Relaxed point defects in MoCaBa2O6 (Fm-3m)

Each is one defect in a periodic cell, named by the atoms that it adds and removes. Nearby atoms may have rearranged, and its site needn't be the most stable one. Unless it was free, the lattice is the bulk crystal's, which may come from another functional.

One O vacancy (Ba12Ca6Mo6O35, charge +2), loosely relaxed in r2SCAN+rVV10:
59
Lattice="8.3594 4.1797 -4.1797 4.1797 -8.3594 -4.1797 -4.1797 -4.1797 -8.3594" pbc="T T T"
Ba 6.17 -6.2 -14.545
O 6.079 -8.398 -12.608
O 2.26 -8.274 -12.54
Mo 4.152 -8.342 -12.536
O 4.2 -6.42 -12.542
O 8.39 -6.105 -12.539
O 6.435 -4.261 -12.509
Mo 8.33 -4.178 -12.53
Ca 4.167 -4.116 -12.527
O 4.561 -1.804 -12.547
O 4.579 -0.002 -10.739
O 4.203 -8.361 -10.625
O -0.113 -4.172 -10.617
O 8.386 -4.186 -10.617
Ba 2.085 -6.265 -10.462
Ba 6.239 -6.287 -10.469
Ba 2.113 -10.339 -10.357
Ba 1.956 -2.172 -10.365
O 0 -8.363 -10.267
O 4.112 -4.163 -10.269
Ba 6.283 -2.194 -10.349
O 8.356 -6.439 -8.373
O 4.135 -6.089 -8.355
Ca -0.03 -4.177 -8.364
O 2.18 -4.186 -8.35
Mo 4.142 -4.181 -8.362
O 6.058 -4.179 -8.37
Ca 8.329 -4.182 -8.359
Mo 12.432 -4.178 -8.358
O 4.119 -2.274 -8.369
O -0.116 -1.925 -8.374
O 8.376 -1.924 -8.361
Ca 4.168 -0.015 -8.429
Mo 8.329 -0.012 -8.365
Ca 4.182 -8.352 -8.312
O 1.906 -8.314 -8.329
O -0.124 -6.431 -8.343
O 10.651 -4.181 -8.329
O 6.436 -0.022 -8.274
O 4.138 -4.193 -6.453
Ba 1.992 -6.188 -6.36
Ba 6.292 -6.174 -6.368
O 8.394 -0.007 -6.436
Ba 2.084 -2.079 -6.275
Ba 6.242 -2.074 -6.257
Ba 6.175 2.005 -6.343
O -0.122 -4.194 -6.11
O 8.344 -4.164 -6.103
O 4.193 0.005 -6.123
O 4.523 -8.355 -5.994
O 2.259 0.009 -4.259
O 4.554 -6.551 -4.185
O 1.906 -4.224 -4.228
Ca 4.183 -4.234 -4.189
O 0.007 -2.275 -4.176
O 4.197 -1.919 -4.188
Mo 4.152 -0.008 -4.201
O 6.078 0.057 -4.147
Ba 2.111 -2.187 -2.209

One O vacancy (Ba12Ca6Mo6O35, charge +1, atomic moments summing to 0.9 μB), loosely relaxed in r2SCAN+rVV10:
59
Lattice="8.3594 4.1797 -4.1797 4.1797 -8.3594 -4.1797 -4.1797 -4.1797 -8.3594" pbc="T T T"
Ba 6.182 -6.209 -14.559
O 6.083 -8.401 -12.605
O 2.264 -8.262 -12.539
Mo 4.154 -8.339 -12.537
O 4.209 -6.415 -12.535
O 8.389 -6.109 -12.535
O 6.442 -4.267 -12.508
Mo 8.332 -4.18 -12.528
Ca 4.173 -4.114 -12.531
O 4.56 -1.836 -12.547
O 4.572 0.003 -10.705
O 4.202 -8.357 -10.622
O -0.116 -4.172 -10.616
O 8.39 -4.181 -10.609
Ba 2.077 -6.263 -10.459
Ba 6.25 -6.295 -10.47
Ba 2.104 -10.344 -10.36
Ba 1.977 -2.167 -10.374
Ba 6.265 -2.182 -10.362
O 0.003 -8.361 -10.27
O 4.111 -4.172 -10.273
O 8.362 -6.436 -8.373
O 4.128 -6.092 -8.364
Ca -0.028 -4.177 -8.365
O 2.182 -4.183 -8.351
Mo 4.141 -4.179 -8.363
O 6.054 -4.179 -8.372
Ca 8.312 -4.183 -8.359
Mo 12.393 -4.18 -8.358
O 4.121 -2.269 -8.361
O -0.12 -1.926 -8.376
O 8.379 -1.934 -8.366
Ca 4.174 -0.01 -8.429
Mo 8.332 -0.014 -8.363
Ca 4.185 -8.355 -8.307
O 1.91 -8.309 -8.327
O -0.124 -6.424 -8.344
O 10.607 -4.186 -8.332
O 6.442 -0.025 -8.269
Ba 6.27 -6.184 -6.362
O 4.134 -4.185 -6.45
O 8.393 -0.009 -6.432
Ba 2.005 -6.196 -6.348
Ba 2.078 -2.083 -6.279
Ba 6.187 2.019 -6.331
Ba 6.251 -2.071 -6.248
O -0.125 -4.194 -6.117
O 8.349 -4.164 -6.105
O 4.201 -0.002 -6.126
O 4.536 -8.36 -6.024
O 2.264 0.008 -4.27
O 4.56 -6.521 -4.183
O 1.91 -4.225 -4.233
Ca 4.186 -4.238 -4.187
O 0.011 -2.271 -4.181
O 4.193 -1.921 -4.19
Mo 4.154 -0.006 -4.204
O 6.083 0.053 -4.146
Ba 2.101 -2.182 -2.199

One Ba vacancy (Ba11Ca6Mo6O36, charge -2), loosely relaxed in r2SCAN+rVV10:
59
Lattice="8.3594 4.1797 -4.1797 4.1797 -8.3594 -4.1797 -4.1797 -4.1797 -8.3594" pbc="T T T"
Ba 6.243 -6.27 -14.639
O 2.31 -8.252 -12.62
O 6.147 -8.332 -12.6
O 4.258 -6.417 -12.581
O 4.114 -1.943 -12.628
Mo 4.186 -8.368 -12.533
O 8.274 -6.04 -12.464
Ca 4.174 -4.177 -12.539
O 6.419 -4.088 -12.473
O 4.288 -8.278 -10.661
O 4.127 -0.113 -10.682
O 0 -4.195 -10.628
O 8.315 -4.123 -10.601
Ba 6.261 -6.254 -10.49
Ba 2.08 -2.053 -10.472
Ba 6.308 -2.083 -10.476
Ba 2.064 -6.268 -10.421
O 4.147 -4.167 -10.264
O -0.084 -8.235 -10.242
O -2.3 -4.268 -8.485
Ca 4.124 -8.404 -8.416
Mo 0.003 -8.349 -8.37
O 8.347 -6.46 -8.36
O 4.16 -6.095 -8.364
Ca 8.352 -4.184 -8.365
O 10.597 -4.229 -8.422
O 0.086 -1.881 -8.45
Ca 4.239 0.062 -8.425
O 1.878 -8.254 -8.294
O -0.023 -6.384 -8.314
O 2.244 -4.16 -8.345
Mo 4.16 -4.169 -8.345
O 6.077 -4.193 -8.346
Ca -0.056 -4.127 -8.319
O 4.182 -2.251 -8.346
O 8.396 -1.94 -8.334
O 6.49 -0.074 -8.264
O 4.17 -4.186 -6.428
O 8.421 -0.046 -6.424
Ba 2.057 -6.287 -6.252
Ba 6.247 -6.296 -6.275
Ba 2.097 -2.09 -6.274
Ba 6.316 -2.082 -6.282
Ba 6.301 2.115 -6.281
O 4.134 -8.391 -6.157
O 0.083 -4.241 -6.069
O 8.405 -4.14 -6.126
O 4.159 0.004 -6.113
O 4.11 -6.483 -4.286
Mo 4.185 -8.354 -4.195
Mo 0.006 -4.165 -4.196
O 4.15 -1.936 -4.199
O 2.243 0.002 -4.182
Mo 4.161 -0.02 -4.194
O 6.078 -0.038 -4.197
O 1.957 -4.235 -4.149
Ca 4.227 -4.237 -4.127
O 0.102 -2.292 -4.111
Ba 2.056 -2.116 -2.077

One Ca vacancy (Ba12Ca5Mo6O36, charge -2), loosely relaxed in r2SCAN+rVV10:
59
Lattice="8.3594 4.1797 -4.1797 4.1797 -8.3594 -4.1797 -4.1797 -4.1797 -8.3594" pbc="T T T"
Ba 6.279 -6.272 -14.632
O 2.254 -8.358 -12.552
O 6.096 -8.362 -12.555
O 4.176 -6.442 -12.554
Mo 4.168 -8.375 -12.536
O 8.342 -6.102 -12.549
Ca 4.18 -4.181 -12.541
O 6.427 -4.179 -12.536
Mo 8.351 -4.18 -12.541
O 4.184 -1.918 -12.536
O 4.178 -8.365 -10.666
O 0.018 -4.182 -10.619
O 8.346 -4.179 -10.619
O 4.181 -0.017 -10.613
Ba 2.083 -2.089 -10.454
Ba 6.276 -2.098 -10.452
Ba 2.164 -10.359 -10.366
Ba 2.165 -6.36 -10.364
Ba 6.187 -6.358 -10.366
O -0.021 -8.357 -10.284
O 4.173 -4.167 -10.279
O 1.869 -8.366 -8.363
O -0.011 -6.436 -8.357
O 8.373 -6.438 -8.356
O 4.177 -6.055 -8.356
O -2.255 -4.185 -8.359
Ca 0 -4.183 -8.366
O 2.254 -4.167 -8.356
O 6.098 -4.174 -8.361
Ca 8.361 -4.184 -8.366
O 4.188 -2.252 -8.367
O 0 -1.928 -8.375
O 8.352 -1.928 -8.353
Ca 4.179 0.003 -8.358
O 6.441 -0.005 -8.359
Mo 4.167 -4.185 -8.347
O 10.621 -4.179 -8.344
Ba 2.161 -6.363 -6.358
Ba 6.203 -6.356 -6.353
O 4.185 -4.172 -6.434
O 8.367 -0.01 -6.445
Ba 6.35 2.176 -6.356
Ba 6.262 -2.086 -6.271
Ba 2.019 -2.004 -6.187
O 4.174 -8.351 -6.056
O -0.012 -4.191 -6.11
O 8.358 -4.17 -6.11
O 4.192 -0.001 -6.104
Mo 4.192 -8.345 -4.186
O 4.181 -6.434 -4.166
Mo 0.012 -4.175 -4.197
O 1.925 -4.194 -4.19
Ca 4.179 -4.179 -4.177
O 0.004 -2.305 -4.188
O 4.194 -1.924 -4.187
O 2.311 0.002 -4.183
Mo 4.188 -0.001 -4.182
O 6.112 0.002 -4.186
Ba 2.013 -2.002 -2.184

One Mo vacancy (Ba12Ca6Mo5O36, charge -6), relaxed in r2SCAN+rVV10:
59
Lattice="8.3594 4.1797 -4.1797 4.1797 -8.3594 -4.1797 -4.1797 -4.1797 -8.3594" pbc="T T T"
Ba 6.515 -6.488 -14.872
Mo 4.18 -8.4 -12.581
Ca 4.209 -4.282 -12.577
O 2.264 -8.333 -12.49
O 6.096 -8.323 -12.526
O 4.141 -6.47 -12.485
O 8.358 -6.08 -12.505
O 6.452 -4.208 -12.504
O 4.193 -2.174 -12.549
Ba 1.845 -10.692 -10.668
O 4.234 -8.311 -10.651
Ba 2.401 -1.821 -10.718
Ba 6.068 -1.837 -10.705
O 0.059 -4.23 -10.632
O 8.347 -4.184 -10.623
Ba 6.263 -6.26 -10.486
Ba 2.098 -6.306 -10.439
O 4.198 0.005 -10.367
O -0.013 -8.318 -10.261
O 4.186 -4.216 -10.284
Ca 4.151 -8.397 -8.463
Mo 0 -8.35 -8.351
O 1.907 -8.339 -8.403
O 8.316 -6.451 -8.412
O 0.026 -6.442 -8.36
O 4.159 -6.103 -8.4
O -1.992 -4.164 -8.383
Ca 0.115 -4.189 -8.351
O 2.304 -4.154 -8.371
Mo 4.18 -4.18 -8.361
Ca 8.245 -4.171 -8.371
O 8.332 -1.918 -8.364
O 6.056 -4.209 -8.349
O 10.352 -4.196 -8.338
O 4.202 -2.257 -8.322
O 0.045 -1.909 -8.313
Ca 4.209 0.037 -8.259
O 6.453 -0.02 -8.318
O 8.374 -0.045 -6.461
O 4.162 -8.365 -6.356
O 4.174 -4.144 -6.438
Ba 6.262 -2.054 -6.282
Ba 2.097 -2.101 -6.235
O 0.013 -4.173 -6.099
O 8.301 -4.128 -6.09
O 4.126 -0.052 -6.071
Ba 6.515 2.332 -6.054
Ba 2.292 -6.524 -6.016
Ba 5.959 -6.538 -6.004
O 4.168 -6.186 -4.173
Mo 0 -4.19 -4.19
O 1.908 -4.153 -4.218
O 0.003 -2.28 -4.215
O 4.219 -1.89 -4.234
O 2.264 -0.036 -4.196
O 6.097 -0.028 -4.232
Ca 4.151 -4.078 -4.144
Mo 4.18 0.04 -4.141
Ba 1.845 -1.872 -1.85

One interstitial O atom (Ba12Ca6Mo6O37, charge -2), loosely relaxed in r2SCAN+rVV10:
61
Lattice="8.3594 4.1797 -4.1797 4.1797 -8.3594 -4.1797 -4.1797 -4.1797 -8.3594" pbc="T T T"
Ba 6.283 -6.298 -14.617
O 6.075 -8.316 -12.583
O 8.395 -6.143 -12.596
Mo 8.333 -4.225 -12.587
O 2.249 -8.425 -12.468
Mo 4.163 -8.369 -12.511
O 4.119 -6.457 -12.512
Ca 4.169 -4.185 -12.476
O 4.201 -1.936 -12.499
Mo 4.169 -0.001 -12.51
O 6.43 -4.258 -12.447
O 4.213 -8.408 -10.607
O 8.411 -4.281 -10.631
O 0.17 -4.136 -10.579
O 4.344 -0.047 -10.59
Ba 2.037 -10.433 -10.452
Ba 2.147 -6.221 -10.412
Ba 6.195 -6.217 -10.4
Ba 2.148 -2.168 -10.41
Ba 6.141 -2.197 -10.384
O -0.144 -8.396 -10.306
O 4.083 -4.172 -10.268
O 4.183 -6.123 -8.757
O 4.111 -2.269 -8.685
O 1.888 -8.371 -8.45
O -2.279 -4.172 -8.518
O -0.042 -6.49 -8.362
Ca 4.161 -8.289 -8.307
O 8.304 -6.464 -8.336
Ca -0.017 -4.218 -8.322
O 6.071 -4.172 -8.306
Ca 8.341 -4.212 -8.337
O 0.028 -1.938 -8.334
O 8.371 -1.919 -8.32
Ca 4.165 -0.077 -8.315
Mo 8.345 0.02 -8.345
O 10.604 -4.236 -8.189
O 2.24 -4.242 -8.143
Mo 4.159 -4.216 -8.096
O 6.439 -0.008 -8.125
O 4.192 -5.377 -6.51
O 4.212 -3.098 -6.468
O 8.544 0.003 -6.424
Ba 6.446 -6.353 -6.25
Ba 1.976 -2.034 -6.265
Ba 1.928 -6.36 -6.245
Ba 6.408 -2.037 -6.246
Ba 6.241 2.088 -6.232
O -0.224 -4.171 -6.057
O 8.294 -4.181 -6.068
O 3.979 -8.403 -6.045
O 4.013 -0.015 -6.042
Ca 4.174 -4.206 -4.444
O 1.887 -4.156 -4.347
O 6.087 0.018 -4.32
Mo 4.174 -0.051 -4.16
O -0.037 -2.252 -4.135
O 4.12 -6.486 -4.002
O 4.186 -1.91 -3.992
O 2.249 -0.06 -3.986
Ba 2.085 -2.12 -2.077

One interstitial O atom (Ba12Ca6Mo6O37, charge -1, atomic moments summing to 0.9 μB), loosely relaxed in r2SCAN+rVV10:
61
Lattice="8.3594 4.1797 -4.1797 4.1797 -8.3594 -4.1797 -4.1797 -4.1797 -8.3594" pbc="T T T"
Mo 8.347 -8.353 -16.691
Ba 6.278 -6.305 -14.612
O 6.076 -8.323 -12.582
O 8.384 -6.135 -12.579
Mo 8.331 -4.223 -12.568
O 2.248 -8.417 -12.469
Mo 4.165 -8.366 -12.507
O 4.123 -6.456 -12.507
Ca 4.171 -4.182 -12.481
O 4.195 -1.927 -12.515
O 6.429 -4.251 -12.423
O 4.215 -8.41 -10.606
O 8.419 -4.271 -10.62
O 0.168 -4.144 -10.586
O 4.343 -0.044 -10.594
Ba 2.042 -10.441 -10.444
Ba 2.11 -6.252 -10.42
Ba 6.227 -6.247 -10.405
Ba 6.173 -2.164 -10.402
Ba 2.122 -2.132 -10.424
O -0.145 -8.382 -10.291
O 4.067 -4.169 -10.247
O 4.178 -6.131 -8.721
O 4.116 -2.263 -8.638
O -2.281 -4.172 -8.517
O 1.884 -8.362 -8.448
O 8.313 -6.472 -8.351
Ca 4.161 -8.314 -8.312
O -0.051 -6.484 -8.342
Ca -0.015 -4.215 -8.326
O 6.068 -4.173 -8.33
Ca 8.339 -4.214 -8.335
O 0.024 -1.937 -8.335
O 8.363 -1.923 -8.328
Ca 4.169 -0.058 -8.322
Mo 8.345 0.014 -8.337
O 2.242 -4.24 -8.158
Mo 4.155 -4.21 -8.224
O 10.606 -4.224 -8.189
O 6.442 -0.011 -8.125
O 4.204 -5.281 -6.557
O 4.203 -3.223 -6.496
O 8.547 -0.012 -6.422
Ba 1.952 -2.036 -6.254
Ba 1.904 -6.361 -6.236
Ba 6.476 -6.359 -6.246
Ba 6.42 -2.038 -6.238
Ba 6.246 2.092 -6.227
O 3.984 -8.357 -6.05
O -0.22 -4.177 -6.056
O 8.291 -4.183 -6.067
O 4.015 -0.05 -6.049
O 1.889 -4.163 -4.353
Ca 4.168 -4.201 -4.328
O 6.089 0.011 -4.321
Mo 4.177 -0.056 -4.164
O -0.033 -2.258 -4.134
O 4.13 -6.471 -4.013
O 4.196 -1.922 -4.007
O 2.254 -0.058 -3.993
Ba 2.081 -2.114 -2.069

One interstitial Ba atom (Ba13Ca6Mo6O36, charge +2), loosely relaxed in r2SCAN+rVV10:
61
Lattice="8.3594 4.1797 -4.1797 4.1797 -8.3594 -4.1797 -4.1797 -4.1797 -8.3594" pbc="T T T"
Ba 6.265 -6.248 -14.984
O 8.464 -6.015 -12.915
O 6.058 -8.512 -12.784
O 4.015 -6.483 -12.736
O 6.487 -3.973 -12.729
Mo 4.105 -8.447 -12.581
Ca 4.171 -4.151 -12.541
O 4.089 -1.944 -12.487
Mo 4.165 -0.073 -12.49
O 2.239 -8.465 -12.36
Ba 6.294 -6.247 -11.815
O 4.431 -8.16 -10.661
O 8.156 -4.511 -10.671
O 0.18 -4.478 -10.567
O 4.228 -0.049 -10.606
Ba 2.087 -10.532 -10.412
Ba 2.289 -6.264 -10.414
Ba 6.285 -2.163 -10.397
Ba 2.085 -2.089 -10.42
O 0.123 -7.965 -10.243
O 4.374 -4.353 -10.166
Ba 6.28 -6.274 -9.037
Mo 0.101 -8.222 -8.403
O -2.272 -4.226 -8.366
Ca 8.373 -4.168 -8.358
O 2.243 -4.079 -8.408
O 4.124 -2.214 -8.363
O 8.379 -1.922 -8.385
Ca 4.164 -8.395 -8.289
Ca 0.002 -4.224 -8.313
O 10.6 -4.141 -8.31
O -0.074 -1.965 -8.261
Ca 4.212 -0.002 -8.341
O 6.428 -0.032 -8.308
Mo 8.335 0.028 -8.35
O 1.952 -8.331 -8.245
Mo 4.093 -4.07 -8.236
O 4.031 -6.064 -8.078
O 6.057 -4.012 -8.096
O 8.506 -6.509 -8.018
O 0.107 -6.424 -7.979
O 4.058 -4.098 -6.366
O 8.351 0.005 -6.444
Ba 6.312 -2.071 -6.278
Ba 2.138 -6.219 -6.198
Ba 2.066 -2.003 -6.205
Ba 6.197 2.08 -6.233
O 8.205 -4.284 -6.083
O -0.009 -4.13 -6.056
O 4.144 -8.375 -6.025
O 3.951 0.274 -6.002
Ba 6.17 -6.305 -5.89
O 4.254 -1.924 -4.411
O 6.137 -0.049 -4.26
O -0.048 -2.249 -4.172
O 4.185 -6.438 -4.102
O 1.911 -4.15 -4.129
Ca 4.172 -4.13 -4.113
Mo 4.284 -0.11 -4.063
O 2.308 -0.145 -3.857
Ba 2.021 -2.102 -2.075

One interstitial Ba atom (Ba13Ca6Mo6O36, charge +3, atomic moments summing to 0.8 μB), loosely relaxed in r2SCAN+rVV10:
61
Lattice="8.3594 4.1797 -4.1797 4.1797 -8.3594 -4.1797 -4.1797 -4.1797 -8.3594" pbc="T T T"
Ba 6.264 -6.26 -14.982
O 8.47 -6.012 -12.908
O 6.057 -8.502 -12.787
O 4.009 -6.482 -12.722
O 6.485 -3.977 -12.739
Mo 4.1 -8.446 -12.57
Ca 4.172 -4.149 -12.538
O 4.091 -1.942 -12.5
Mo 4.165 -0.07 -12.488
O 2.238 -8.459 -12.359
Ba 6.298 -6.255 -11.816
O 4.432 -8.171 -10.662
O 8.133 -4.501 -10.681
O 0.163 -4.475 -10.577
O 4.228 -0.063 -10.602
Ba 2.082 -10.536 -10.413
Ba 2.294 -6.266 -10.414
Ba 2.084 -2.068 -10.422
Ba 6.285 -2.148 -10.395
O 0.112 -7.965 -10.24
O 4.39 -4.344 -10.157
Ba 6.278 -6.279 -9.035
Mo 0.125 -8.227 -8.403
O -2.274 -4.23 -8.36
Ca 8.375 -4.168 -8.358
O 2.234 -4.079 -8.417
O 8.384 -1.918 -8.392
Mo 8.333 0.025 -8.356
Ca 4.166 -8.4 -8.289
Ca -0.006 -4.225 -8.316
O 10.603 -4.146 -8.32
O 4.121 -2.22 -8.346
O -0.073 -1.959 -8.266
Ca 4.212 -0.004 -8.341
O 6.433 -0.04 -8.303
O 1.96 -8.331 -8.243
Mo 4.073 -4.071 -8.234
O 4.018 -6.062 -8.089
O 6.057 -4.021 -8.096
O 8.506 -6.507 -8.02
O 0.11 -6.431 -7.985
O 4.068 -4.111 -6.367
O 8.361 -0.002 -6.442
Ba 6.324 -2.076 -6.279
Ba 2.138 -6.23 -6.188
Ba 2.054 -2.01 -6.211
Ba 6.206 2.085 -6.236
O 8.211 -4.272 -6.084
O 0.002 -4.122 -6.059
O 4.15 -8.365 -6.027
O 3.94 0.287 -5.99
Ba 6.164 -6.307 -5.881
O 4.261 -1.917 -4.425
O 6.142 -0.042 -4.261
O -0.055 -2.254 -4.164
O 4.186 -6.44 -4.091
O 1.911 -4.142 -4.125
Ca 4.17 -4.128 -4.111
Mo 4.303 -0.112 -4.068
O 2.307 -0.153 -3.865
Ba 2.006 -2.094 -2.07

One interstitial Ca atom (Ba12Ca7Mo6O36, charge +2), loosely relaxed in r2SCAN+rVV10:
61
Lattice="8.3594 4.1797 -4.1797 4.1797 -8.3594 -4.1797 -4.1797 -4.1797 -8.3594" pbc="T T T"
Ba 6.338 -6.237 -14.653
O 4.257 -6.469 -12.765
Ca 4.176 -4.203 -12.56
O 6.467 -4.214 -12.627
Mo 4.214 -8.354 -12.519
O 6.112 -8.399 -12.546
O 2.265 -8.228 -12.453
O 8.442 -6.102 -12.399
O 4.241 -1.966 -12.384
Mo 4.12 -0.1 -12.434
Ba 6.286 -6.236 -10.844
O 8.341 -3.957 -10.682
O 4.2 -8.179 -10.64
O 4.053 0.038 -10.563
Ba 6.304 -2.115 -10.455
Ba 2.183 -6.345 -10.407
Ba 2.025 -2.103 -10.423
Ba 2.069 -10.498 -10.254
O 0.099 -8.546 -10.264
O 4.266 -4.42 -10.269
O 8.452 -6.481 -8.897
O -0.022 -6.43 -8.627
O 4.191 -2.324 -8.535
O 6.476 -0.101 -8.487
Mo 0.04 -8.311 -8.39
O 10.621 -4.36 -8.406
O 2.285 -4.273 -8.449
Ca 0 -4.198 -8.391
Mo 4.174 -4.186 -8.381
O 6.153 -4.184 -8.38
Ca 8.433 -4.164 -8.426
Ca 4.22 -8.4 -8.344
O 1.956 -8.304 -8.312
Ca 4.222 -0.06 -8.321
O 4.308 -6.131 -8.155
O 8.498 -1.934 -8.206
O -2.284 -4.15 -8.113
O -0.023 -1.92 -8.118
Ca 6.552 -6.37 -7.952
O 8.252 0.114 -6.461
O 4.168 -4.063 -6.446
Ba 6.397 -2.228 -6.36
Ba 2.147 -6.272 -6.273
Ba 2.053 -2.139 -6.279
Ba 6.324 2.089 -6.333
O 8.258 -4.474 -6.08
O 0.147 -4.349 -6.098
O 4.428 -0.412 -6.074
O 4.33 -8.414 -5.999
Ba 6.104 -6.209 -5.352
O 2.301 -0.058 -4.54
O -0.052 -2.283 -4.321
Mo 4.292 -0.119 -4.25
Mo 0.029 -4.212 -4.19
O 3.967 -6.469 -4.118
O 1.923 -4.06 -4.065
Ca 4.135 -4.11 -4.129
O 6.1 0.01 -3.924
O 4.182 -1.885 -3.769
O 3.803 0.519 -2.44
Ba 2.029 -2.077 -2.054

One interstitial Mo atom (Ba12Ca6Mo7O36, charge +6), relaxed in r2SCAN+rVV10:
61
Lattice="8.3594 4.1797 -4.1797 4.1797 -8.3594 -4.1797 -4.1797 -4.1797 -8.3594" pbc="T T T"
Ba 6.187 -6.374 -14.636
Ca 4.137 -4.221 -12.667
O 4.005 -1.902 -12.688
O 6.108 -8.51 -12.585
O 8.223 -6.17 -12.588
Mo 8.151 -4.331 -12.623
Mo 4.216 -8.32 -12.46
O 4.359 -6.434 -12.534
Mo 4.166 -0.139 -12.472
O 6.319 -4.153 -12.359
O 2.341 -8.136 -12.268
O 4.316 0.049 -10.681
O 8.219 -4.307 -10.626
O 0.187 -4.163 -10.624
O 4.32 -8.309 -10.536
Ba 6.288 -6.338 -10.486
Ba 6.219 -2.19 -10.534
Ba 2.18 -10.325 -10.425
Ba 2.072 -6.172 -10.389
Ba 1.976 -2.082 -10.422
O -0.416 -8.496 -10.27
O 4.03 -4.175 -10.265
O -2.378 -4.267 -8.631
O -0.209 -6.476 -8.491
O 5.986 -4.473 -8.451
Mo 4.179 -4.1 -8.479
O 1.745 -8.38 -8.449
Ca -0.045 -4.155 -8.367
O 8.179 -1.866 -8.422
Ca 4.127 -0.047 -8.353
Mo 8.112 0.026 -8.355
Ca 4.157 -8.311 -8.288
O 8.568 -6.398 -8.316
Ca 8.303 -4.159 -8.334
O 10.69 -3.945 -8.333
O -0.099 -1.891 -8.289
O 4.362 -2.331 -8.17
O 2.33 -4.105 -8.148
O 6.368 0.188 -8.144
O 3.931 -5.995 -7.73
Ba 1.282 -6.495 -6.572
O 8.751 -0.053 -6.608
Ba 6.752 -6.33 -6.326
Ba 2.03 -2.03 -6.26
Ba 6.057 2.169 -6.257
Ba 6.347 -2.101 -6.163
O 4.739 -4.269 -6.147
O 4.119 0.103 -6.102
O 3.961 -7.725 -6.016
O -0.105 -4.153 -6.049
O 8.288 -4.155 -6.047
Mo 3.847 -5.772 -5.743
O 2.516 -4.909 -4.906
O 6.094 -0.153 -4.301
O 4.707 -6.179 -4.222
O 0.208 -2.311 -4.177
O 3.947 -1.828 -4.227
Mo 4.193 0.039 -4.229
O 2.287 0.206 -4.056
Ca 4.375 -3.851 -3.871
Ba 2.107 -2.041 -2.119

One interstitial Mo atom (Ba12Ca6Mo7O36, charge +5, atomic moments summing to 0.9 μB), relaxed in r2SCAN+rVV10:
61
Lattice="8.3594 4.1797 -4.1797 4.1797 -8.3594 -4.1797 -4.1797 -4.1797 -8.3594" pbc="T T T"
Ba 6.22 -6.355 -14.667
Ca 4.137 -4.216 -12.657
O 4.026 -1.891 -12.725
O 6.119 -8.519 -12.584
O 8.208 -6.164 -12.615
Mo 8.171 -4.315 -12.634
Mo 4.234 -8.315 -12.459
O 4.379 -6.434 -12.545
Mo 4.181 -0.106 -12.472
O 6.327 -4.137 -12.392
O 2.357 -8.136 -12.277
O 4.302 0.005 -10.662
O 8.212 -4.327 -10.635
O 0.187 -4.145 -10.61
Ba 2.154 -10.331 -10.453
O 4.332 -8.311 -10.54
Ba 6.286 -6.319 -10.476
Ba 6.187 -2.199 -10.541
Ba 2.068 -6.182 -10.365
Ba 1.997 -2.081 -10.422
O -0.365 -8.475 -10.289
O 4.035 -4.208 -10.257
O -2.342 -4.295 -8.578
O -0.177 -6.481 -8.515
O 6.015 -4.441 -8.482
O 1.755 -8.396 -8.435
Ca -0.03 -4.153 -8.361
Mo 4.191 -4.102 -8.448
O 8.14 -1.86 -8.403
Ca 4.153 -8.309 -8.287
O 8.56 -6.395 -8.302
Ca 8.304 -4.161 -8.326
O 10.681 -3.973 -8.325
O -0.092 -1.891 -8.291
Ca 4.133 -0.032 -8.341
Mo 8.105 0.04 -8.342
O 2.327 -4.079 -8.154
O 4.366 -2.309 -8.217
O 6.366 0.229 -8.106
O 3.941 -6.016 -7.798
O 8.756 -0.053 -6.603
Ba 1.232 -6.468 -6.509
Ba 6.72 -6.306 -6.294
O 4.646 -4.193 -6.258
Ba 2.058 -2.056 -6.254
Ba 6.329 -2.115 -6.162
Ba 6.07 2.199 -6.231
O 4.104 0.099 -6.086
O 3.989 -7.786 -6.035
O 8.297 -4.159 -6.047
O -0.145 -4.148 -6.041
Mo 3.816 -5.801 -5.779
O 2.51 -4.896 -4.901
O 6.094 -0.144 -4.299
O 0.23 -2.312 -4.18
O 3.966 -1.832 -4.186
Mo 4.188 0.041 -4.209
O 4.609 -6.282 -4.149
O 2.288 0.205 -4.038
Ca 4.388 -3.893 -3.931
Ba 2.113 -2.039 -2.105

O in place of one Ba atom (Ba11Ca6Mo6O37, charge -2), loosely relaxed in r2SCAN+rVV10:
60
Lattice="8.3594 4.1797 -4.1797 4.1797 -8.3594 -4.1797 -4.1797 -4.1797 -8.3594" pbc="T T T"
Ba 6.257 -6.239 -14.6
O 8.785 -7.052 -14.417
O 6.154 -8.212 -12.652
O 4.17 -6.416 -12.708
O 2.333 -8.345 -12.591
Mo 4.209 -8.359 -12.528
Ca 4.174 -4.174 -12.511
Mo 8.364 -4.15 -12.478
O 6.41 -4.156 -12.392
O 4.184 -1.92 -12.345
O 8.356 -5.963 -12.053
O 4.321 -8.153 -10.662
O 4.238 -0.045 -10.729
O 0.089 -4.017 -10.622
O 8.324 -3.791 -10.568
Ba 2.092 -2.03 -10.457
Ba 6.278 -2.017 -10.472
Ba 2.047 -6.273 -10.39
Ba 6.228 -6.222 -10.442
O -0.141 -8.385 -10.168
O 4.07 -4.349 -10.228
O -2.297 -4.214 -8.631
Ca 4.116 -8.42 -8.462
O 8.282 -6.459 -8.52
O -0.081 -6.354 -8.475
O 10.626 -4.288 -8.458
O 4.108 -2.257 -8.481
Ca 8.375 -4.157 -8.375
O 6.081 -4.119 -8.393
Ca 4.25 0.114 -8.401
O 1.882 -8.182 -8.302
Mo 4.164 -4.159 -8.321
Ca -0.069 -4.104 -8.3
O 0.225 -1.866 -8.296
O 4.246 -6.1 -8.17
O 2.247 -4.223 -8.247
O 6.504 -0.139 -8.159
O 8.474 -1.922 -8.136
O 4.24 -4.03 -6.403
O 8.475 0.157 -6.398
Ba 2.014 -6.223 -6.285
Ba 6.328 -6.232 -6.308
Ba 6.27 2.008 -6.276
O 4.099 -8.736 -6.234
Ba 2.112 -2.121 -6.236
Ba 6.313 -2.113 -6.245
O 8.371 -4.306 -6.129
O 4.116 -0.181 -6.082
O 0.002 -4.387 -6.048
O 4.099 -6.552 -4.577
O 0.095 -2.313 -4.282
O 6.082 0.04 -4.253
Mo 0.006 -4.173 -4.173
O 1.983 -4.212 -4.194
Mo 4.164 -0.025 -4.178
Ca 4.259 -4.322 -4.072
O 2.255 -0.067 -4.098
O 4.243 -1.946 -4.002
Ba 2.134 -2.169 -2.12
Mo 0.01 -0.047 -0.248
